Relaxed point defects in Zr5Sn3C (P63/mcm)

Each is one defect in a periodic cell, named by the atoms that it adds and removes. Nearby atoms may have rearranged, and its site needn't be the most stable one. Unless it was free, the lattice is the bulk crystal's, which may come from another functional.

One interstitial He atom (C2HeSn6Zr10), relaxed in r2SCAN with the lattice free:
19
Lattice="-0.0321 -0.0557 5.9204 -4.2211 7.372 -0.0454 -8.4959 -0.0318 0.0471" pbc="T T T"
Zr -5.069 5.745 1.41
Sn -3.367 -0.004 1.479
Zr -9.336 1.57 1.532
Sn -6.683 2.97 1.474
Zr -6.599 0.016 1.589
Sn -10.932 4.243 1.67
C -8.419 -0.036 3.004
Zr -4.183 2.455 2.957
Zr -8.392 4.884 2.958
Sn -4.884 0.033 4.292
Zr -1.772 -0.013 4.429
Sn -5.88 4.362 4.441
Zr -11.775 5.734 4.372
Zr -7.476 1.576 4.505
Sn -10.14 2.946 4.482
Zr -4.18 2.418 5.917
Zr -8.374 4.837 5.918
He -10.34 5.969 5.913
C -8.409 -0.079 5.964
